Hf5ZrSe8 (P1)

Hf5ZrSe8 was built from Zr3Se4 (C2/m; itself a constructed crystal) by replacing 83.3% of the Zr by Hf in an ordered pattern.

We optimised the atoms and lattice with plane-wave r2SCAN in VASP. For comparison we relaxed it with PBEsol (VASP) and the machine-learned potential PET-MAD-S 1.6.

Computing times, on virtual CPUs of a shared Intel Xeon server
Method | k-points | One run
r2SCAN (VASP) | 5×5×5 | 4.4 min on 8 CPUs
PBEsol (VASP) | 5×5×5 | 3 min on 6 CPUs
PET-MAD-S 1.6 | n/a | under 1 s on 1 CPU
One run is the wall time to compute the 14-atom cell from scratch, at fixed geometry with those k-points, plus any analysis of its bands, orbitals and charges, which differs between methods.

The density of states is a broadened average over interpolated bands, and can be 20% or more from the value at the Fermi level itself.

The crystal is triclinic (P1). Its primitive cell in fractional coordinates:
a, b, c = 7.279, 7.347, 7.604 Å; α, β, γ = 120.45°, 61.39°, 104.35°
Se 0.8278 0.2076 0.4402
Se 0.3358 0.2119 0.4424
Se 0.6693 0.786 0.5543
Se 0.1714 0.794 0.5539
Se 0.1672 0.7298 0.0337
Se 0.6637 0.7303 0.0343
Se 0.3341 0.2713 0.9676
Se 0.8316 0.2719 0.973
Hf 0.0007 0.9977 0.998
Hf 0.4996 0.9993 0.9999
Hf 0.9781 0.5081 0.3057
Hf 0.4712 0.509 0.3042
Hf 0.5261 0.4916 0.6978
Zr 0.0235 0.4915 0.6948

At 0 K, PET-MAD-S 1.6 finds no imaginary vibration at the zone centre. Its r2SCAN energy of mixing from Zr3Se4 and Hf3Se4 in the C2/m structure is −4 meV/atom.

Property | Method and value
Formation energy (eV/atom) | r2SCAN gives −1.391, PBEsol gives −1.269, PET-MAD-S 1.6 gives −1.398
Volume per atom (Å³) | r2SCAN gives 21.98, PBEsol gives 21.26, PET-MAD-S 1.6 gives 22.06
Bulk modulus (GPa) | PET-MAD-S 1.6 gives 86
Density of states within 0.4 eV of E_F (states/eV per atom) | r2SCAN gives 0.44, PBEsol gives 0.49

It has no band gap in r2SCAN, and the states at the Fermi level are mainly Hf d.